Relaxed structures from a DFT study of cyclo[CH2CH2CH2CHCHCH] adsorbed on Al-terminated Al3Ti(110)

They can include metastable forms and reference structures, such as a clean host or a free molecule. Learned potentials proposed many of the starting structures, and made any amorphous part.

A slab (Al66C6H9Ti18), relaxed in rev-vdW-DF2 with the first 48 atoms held:
99
Lattice="10.842 0 0 -2.7105 12.9145 0 0 0 25" pbc="T T F"
Al 1.355 2.152 6
Al 4.066 2.152 6
Al 6.776 2.152 6
Al 9.487 2.152 6
Al -1.355 6.457 6
Al 1.355 6.457 6
Al 4.066 6.457 6
Al 6.776 6.457 6
Al -1.355 10.762 6
Al 1.355 10.762 6
Al 4.066 10.762 6
Al 6.776 10.762 6
Al 0 0 7.355
Ti 2.711 0 7.355
Al 5.421 0 7.355
Ti 8.132 0 7.355
Ti 0 4.305 7.355
Al 2.71 4.305 7.355
Ti 5.421 4.305 7.355
Al 8.132 4.305 7.355
Al 0 8.61 7.355
Ti 2.711 8.61 7.355
Al 5.421 8.61 7.355
Ti 8.131 8.61 7.355
Al 1.355 2.152 8.71
Al 4.066 2.152 8.71
Al 6.776 2.152 8.71
Al 9.487 2.152 8.71
Al -1.355 6.457 8.71
Al 1.355 6.457 8.71
Al 4.066 6.457 8.71
Al 6.776 6.457 8.71
Al -1.355 10.762 8.71
Al 1.355 10.762 8.71
Al 4.066 10.762 8.71
Al 6.776 10.762 8.71
Ti 0 0 10.066
Al 2.711 0 10.066
Ti 5.421 0 10.066
Al 8.132 0 10.066
Al 0 4.305 10.066
Ti 2.71 4.305 10.066
Al 5.421 4.305 10.066
Ti 8.132 4.305 10.066
Ti 0 8.61 10.066
Al 2.711 8.61 10.066
Ti 5.421 8.61 10.066
Al 8.131 8.61 10.066
Al 1.351 2.151 11.407
Al 4.069 2.152 11.408
Al 6.776 2.158 11.405
Al 9.487 2.158 11.406
Al -1.351 6.457 11.427
Al 1.359 6.458 11.379
Al 4.061 6.458 11.379
Al 6.772 6.457 11.427
Al -1.354 10.76 11.403
Al 1.357 10.764 11.411
Al 4.064 10.764 11.41
Al 6.775 10.76 11.401
Ti 0.014 4.308 12.749
Ti 2.712 0.006 12.784
Ti 8.13 0.018 12.783
Ti 5.406 4.308 12.75
Ti 2.71 8.615 12.771
Ti 8.131 8.598 12.788
Al 2.711 4.282 12.937
Al -0.001 0.023 12.962
Al 5.422 0.016 12.967
Al 8.131 4.397 12.951
Al -0.006 8.609 12.994
Al 5.427 8.608 12.995
Al 1.379 6.444 14.003
Al 4.04 6.443 14.004
Al -1.356 10.784 14.043
Al 6.774 10.787 14.042
Al 1.351 2.17 14.064
Al 4.071 2.169 14.064
Al 6.773 2.191 14.051
Al 9.488 2.191 14.052
Al 1.358 10.772 14.064
Al 4.065 10.776 14.065
Al -1.31 6.465 14.224
Al 6.73 6.464 14.228
H 8.131 8.798 15.86
H 8.131 4.541 16.128
C 8.132 5.614 16.358
C 6.886 6.281 16.421
C 9.377 6.28 16.419
H -0.597 5.628 16.578
H 6.019 5.629 16.583
H -0.556 8.223 16.787
H 5.979 8.224 16.794
C 8.132 8.435 16.903
C -1.425 7.63 17.124
C 6.848 7.63 17.127
H 8.133 9.334 17.541
H -1.273 7.452 18.206
H 6.7 7.452 18.209

A slab (Al66C6H9Ti18), relaxed in rev-vdW-DF2 with the first 48 atoms held:
99
Lattice="10.842 0 0 -2.7105 12.9145 0 0 0 25" pbc="T T F"
Al 1.355 2.152 6
Al 4.066 2.152 6
Al 6.776 2.152 6
Al 9.487 2.152 6
Al -1.355 6.457 6
Al 1.355 6.457 6
Al 4.066 6.457 6
Al 6.776 6.457 6
Al -1.355 10.762 6
Al 1.355 10.762 6
Al 4.066 10.762 6
Al 6.776 10.762 6
Al 0 0 7.355
Ti 2.711 0 7.355
Al 5.421 0 7.355
Ti 8.132 0 7.355
Ti 0 4.305 7.355
Al 2.71 4.305 7.355
Ti 5.421 4.305 7.355
Al 8.132 4.305 7.355
Al 0 8.61 7.355
Ti 2.711 8.61 7.355
Al 5.421 8.61 7.355
Ti 8.131 8.61 7.355
Al 1.355 2.152 8.71
Al 4.066 2.152 8.71
Al 6.776 2.152 8.71
Al 9.487 2.152 8.71
Al -1.355 6.457 8.71
Al 1.355 6.457 8.71
Al 4.066 6.457 8.71
Al 6.776 6.457 8.71
Al -1.355 10.762 8.71
Al 1.355 10.762 8.71
Al 4.066 10.762 8.71
Al 6.776 10.762 8.71
Ti 0 0 10.066
Al 2.711 0 10.066
Ti 5.421 0 10.066
Al 8.132 0 10.066
Al 0 4.305 10.066
Ti 2.71 4.305 10.066
Al 5.421 4.305 10.066
Ti 8.132 4.305 10.066
Ti 0 8.61 10.066
Al 2.711 8.61 10.066
Ti 5.421 8.61 10.066
Al 8.131 8.61 10.066
Al 1.354 2.15 11.41
Al 4.067 2.154 11.409
Al 6.775 2.154 11.407
Al 9.488 2.15 11.409
Al -1.352 6.457 11.379
Al 1.352 6.457 11.38
Al 4.062 6.458 11.423
Al 6.78 6.459 11.422
Al -1.359 10.764 11.408
Al 1.359 10.765 11.408
Al 4.065 10.757 11.408
Al 6.776 10.756 11.408
Ti 2.71 0 12.788
Ti 0 4.301 12.77
Ti 5.421 4.315 12.766
Ti 2.698 8.607 12.753
Ti 8.144 8.607 12.754
Ti 5.421 12.903 12.787
Al 0 8.635 12.94
Al 2.716 4.309 12.975
Al 8.127 4.31 12.976
Al 5.421 8.52 12.971
Al 2.711 12.905 12.967
Al 8.131 12.904 12.967
Al -1.332 6.472 14.006
Al 1.333 6.472 14.005
Al 1.355 2.148 14.064
Al 9.485 2.144 14.064
Al 4.073 2.155 14.058
Al 6.771 2.151 14.056
Al 4.064 10.73 14.055
Al 6.778 10.729 14.055
Al -1.36 10.75 14.065
Al 1.36 10.751 14.064
Al 4.024 6.433 14.214
Al 6.819 6.433 14.217
H 4.078 4.265 16.168
H 6.754 4.261 16.168
H 5.423 8.204 16.278
C 4.177 6.443 16.416
C 6.663 6.439 16.418
C 5.421 7.114 16.401
H 3.314 7.079 16.641
H 7.529 7.072 16.645
C 4.153 5.019 16.975
C 6.682 5.015 16.975
H 3.249 4.891 17.591
H 7.585 4.882 17.592
C 5.417 4.727 17.794
H 5.415 3.676 18.123
H 5.418 5.358 18.7

A slab (Al66C6H9Ti18), relaxed in rev-vdW-DF2 with the first 48 atoms held:
99
Lattice="10.842 0 0 -2.7105 12.9145 0 0 0 25" pbc="T T F"
Al 1.355 2.152 6
Al 4.066 2.152 6
Al 6.776 2.152 6
Al 9.487 2.152 6
Al -1.355 6.457 6
Al 1.355 6.457 6
Al 4.066 6.457 6
Al 6.776 6.457 6
Al -1.355 10.762 6
Al 1.355 10.762 6
Al 4.066 10.762 6
Al 6.776 10.762 6
Al 0 0 7.355
Ti 2.711 0 7.355
Al 5.421 0 7.355
Ti 8.132 0 7.355
Ti 0 4.305 7.355
Al 2.71 4.305 7.355
Ti 5.421 4.305 7.355
Al 8.132 4.305 7.355
Al 0 8.61 7.355
Ti 2.711 8.61 7.355
Al 5.421 8.61 7.355
Ti 8.131 8.61 7.355
Al 1.355 2.152 8.71
Al 4.066 2.152 8.71
Al 6.776 2.152 8.71
Al 9.487 2.152 8.71
Al -1.355 6.457 8.71
Al 1.355 6.457 8.71
Al 4.066 6.457 8.71
Al 6.776 6.457 8.71
Al -1.355 10.762 8.71
Al 1.355 10.762 8.71
Al 4.066 10.762 8.71
Al 6.776 10.762 8.71
Ti 0 0 10.066
Al 2.711 0 10.066
Ti 5.421 0 10.066
Al 8.132 0 10.066
Al 0 4.305 10.066
Ti 2.71 4.305 10.066
Al 5.421 4.305 10.066
Ti 8.132 4.305 10.066
Ti 0 8.61 10.066
Al 2.711 8.61 10.066
Ti 5.421 8.61 10.066
Al 8.131 8.61 10.066
Al 1.355 2.156 11.405
Al 4.068 2.154 11.407
Al 6.775 2.153 11.408
Al 9.487 2.155 11.407
Al 1.362 6.454 11.422
Al 4.068 6.46 11.381
Al 6.775 6.459 11.381
Al 9.481 6.453 11.422
Al -1.355 10.762 11.404
Al 1.355 10.762 11.404
Al 4.063 10.767 11.409
Al 6.78 10.767 11.409
Ti 8.132 0.006 12.787
Ti 0.001 4.299 12.751
Ti 5.422 4.307 12.771
Ti 2.722 8.613 12.765
Ti 8.121 8.612 12.765
Ti 0.001 12.912 12.782
Al 5.422 8.643 12.943
Al 0.001 0.001 12.962
Al 2.703 4.33 12.97
Al 8.14 4.327 12.964
Al 0 8.528 13.001
Al 2.711 12.913 12.961
Al 4.096 6.482 14.007
Al 6.75 6.482 14.007
Al -1.354 10.752 14.045
Al 1.356 10.751 14.044
Al 1.354 2.157 14.052
Al 4.066 2.154 14.06
Al 6.776 2.156 14.061
Al 9.492 2.16 14.056
Al 4.062 10.759 14.067
Al 6.782 10.759 14.066
Al 1.413 6.463 14.209
Al 9.433 6.452 14.206
H -0.044 8.812 15.862
H 0.035 4.556 16.058
C 0.016 5.623 16.312
C -1.245 6.261 16.392
C 1.253 6.302 16.402
H 8.749 5.583 16.554
H 2.125 5.655 16.571
H 8.656 8.18 16.797
H 2.123 8.259 16.784
C -0.035 8.431 16.9
C -1.304 7.599 17.118
C 1.266 7.648 17.115
H -0.052 9.319 17.552
H -1.439 7.403 18.199
H 1.415 7.465 18.196

A slab (Al66C6H9Ti18), relaxed in rev-vdW-DF2 with the first 48 atoms held:
99
Lattice="10.842 0 0 -2.7105 12.9145 0 0 0 25" pbc="T T F"
Al 1.355 2.152 6
Al 4.066 2.152 6
Al 6.776 2.152 6
Al 9.487 2.152 6
Al -1.355 6.457 6
Al 1.355 6.457 6
Al 4.066 6.457 6
Al 6.776 6.457 6
Al -1.355 10.762 6
Al 1.355 10.762 6
Al 4.066 10.762 6
Al 6.776 10.762 6
Al 0 0 7.355
Ti 2.711 0 7.355
Al 5.421 0 7.355
Ti 8.132 0 7.355
Ti 0 4.305 7.355
Al 2.71 4.305 7.355
Ti 5.421 4.305 7.355
Al 8.132 4.305 7.355
Al 0 8.61 7.355
Ti 2.711 8.61 7.355
Al 5.421 8.61 7.355
Ti 8.131 8.61 7.355
Al 1.355 2.152 8.71
Al 4.066 2.152 8.71
Al 6.776 2.152 8.71
Al 9.487 2.152 8.71
Al -1.355 6.457 8.71
Al 1.355 6.457 8.71
Al 4.066 6.457 8.71
Al 6.776 6.457 8.71
Al -1.355 10.762 8.71
Al 1.355 10.762 8.71
Al 4.066 10.762 8.71
Al 6.776 10.762 8.71
Ti 0 0 10.066
Al 2.711 0 10.066
Ti 5.421 0 10.066
Al 8.132 0 10.066
Al 0 4.305 10.066
Ti 2.71 4.305 10.066
Al 5.421 4.305 10.066
Ti 8.132 4.305 10.066
Ti 0 8.61 10.066
Al 2.711 8.61 10.066
Ti 5.421 8.61 10.066
Al 8.131 8.61 10.066
Al 1.345 2.157 11.377
Al 6.772 2.156 11.38
Al 9.478 2.158 11.408
Al -1.346 6.466 11.412
Al 1.365 6.455 11.416
Al 4.072 6.457 11.415
Al 6.782 6.452 11.412
Al -1.365 10.759 11.377
Al 4.062 10.757 11.38
Al 6.767 10.756 11.408
Al 4.054 2.151 11.468
Al 1.344 10.765 11.47
Ti 2.656 0.002 12.707
Ti 8.118 -0.001 12.766
Ti -0.005 4.309 12.779
Ti 5.422 4.282 12.797
Ti 2.711 8.628 12.798
Ti 8.127 8.61 12.78
Al 5.396 0.001 12.875
Al 10.809 0 12.936
Al 2.717 4.267 13.027
Al 8.129 4.315 12.959
Al 5.418 8.596 12.959
Al 0.008 8.654 13.033
Al 1.324 2.143 13.998
Al 6.772 2.164 14.008
Al 4.059 10.747 14.008
Al -1.386 10.776 14
Al 9.471 2.147 14.061
Al 4.057 6.449 14.071
Al 1.35 6.473 14.067
Al 6.767 6.45 14.069
Al 9.481 6.458 14.063
Al 6.761 10.768 14.061
Al 4.029 1.927 14.325
Al 1.317 10.989 14.325
H 1.616 0.003 15.876
H 5.834 0.005 16.157
C 4.762 0.004 16.391
C 4.115 1.257 16.486
C 1.406 11.665 16.485
H 4.786 2.089 16.746
H 2.077 10.834 16.746
C 1.954 0.003 16.93
H 2.165 2.161 16.865
H -0.544 10.76 16.865
C 2.757 1.282 17.18
C 0.048 11.639 17.18
H 1.041 0.002 17.548
H 2.924 1.41 18.266
H 0.216 11.512 18.266

A slab (Al66C6H9Ti18), relaxed in rev-vdW-DF2 with the first 48 atoms held:
99
Lattice="10.842 0 0 -2.7105 12.9145 0 0 0 25" pbc="T T F"
Al 1.355 2.152 6
Al 4.066 2.152 6
Al 6.776 2.152 6
Al 9.487 2.152 6
Al -1.355 6.457 6
Al 1.355 6.457 6
Al 4.066 6.457 6
Al 6.776 6.457 6
Al -1.355 10.762 6
Al 1.355 10.762 6
Al 4.066 10.762 6
Al 6.776 10.762 6
Al 0 0 7.355
Ti 2.711 0 7.355
Al 5.421 0 7.355
Ti 8.132 0 7.355
Ti 0 4.305 7.355
Al 2.71 4.305 7.355
Ti 5.421 4.305 7.355
Al 8.132 4.305 7.355
Al 0 8.61 7.355
Ti 2.711 8.61 7.355
Al 5.421 8.61 7.355
Ti 8.131 8.61 7.355
Al 1.355 2.152 8.71
Al 4.066 2.152 8.71
Al 6.776 2.152 8.71
Al 9.487 2.152 8.71
Al -1.355 6.457 8.71
Al 1.355 6.457 8.71
Al 4.066 6.457 8.71
Al 6.776 6.457 8.71
Al -1.355 10.762 8.71
Al 1.355 10.762 8.71
Al 4.066 10.762 8.71
Al 6.776 10.762 8.71
Ti 0 0 10.066
Al 2.711 0 10.066
Ti 5.421 0 10.066
Al 8.132 0 10.066
Al 0 4.305 10.066
Ti 2.71 4.305 10.066
Al 5.421 4.305 10.066
Ti 8.132 4.305 10.066
Ti 0 8.61 10.066
Al 2.711 8.61 10.066
Ti 5.421 8.61 10.066
Al 8.131 8.61 10.066
Al 1.36 2.152 11.428
Al 4.07 2.153 11.379
Al 6.772 2.153 11.379
Al 9.483 2.152 11.427
Al 1.357 6.455 11.403
Al 4.068 6.459 11.411
Al 6.775 6.459 11.41
Al 9.486 6.455 11.402
Al -1.354 10.767 11.405
Al 1.352 10.76 11.407
Al 4.07 10.761 11.408
Al 6.776 10.768 11.405
Ti 2.726 0.002 12.749
Ti 8.118 0.003 12.751
Ti 0.001 4.292 12.787
Ti 5.422 4.31 12.771
Ti 2.713 8.616 12.784
Ti 8.131 8.628 12.783
Al 2.712 12.891 12.937
Al 0 0.092 12.951
Al 2.705 4.303 12.994
Al 8.138 4.303 12.994
Al 0 8.632 12.962
Al 5.423 8.625 12.967
Al 4.092 2.139 14.002
Al 6.753 2.138 14.004
Al -1.356 6.482 14.043
Al 1.357 6.479 14.043
Al 4.07 6.467 14.064
Al 6.777 6.471 14.065
Al -1.353 10.801 14.052
Al 1.352 10.779 14.063
Al 4.072 10.778 14.064
Al 6.775 10.8 14.05
Al 1.403 2.155 14.225
Al 9.443 2.162 14.228
H 0.039 4.486 15.853
H -0.026 0.234 16.134
C -0.009 1.308 16.361
C 1.247 1.958 16.416
C 9.598 1.991 16.428
H 2.104 1.292 16.575
H 8.721 1.353 16.592
H 2.184 3.886 16.792
H 8.72 3.95 16.788
C 0.034 4.129 16.898
C 1.306 3.306 17.124
C 9.58 3.346 17.125
H 0.048 5.032 17.53
H 1.451 3.124 18.206
H 9.427 3.175 18.208
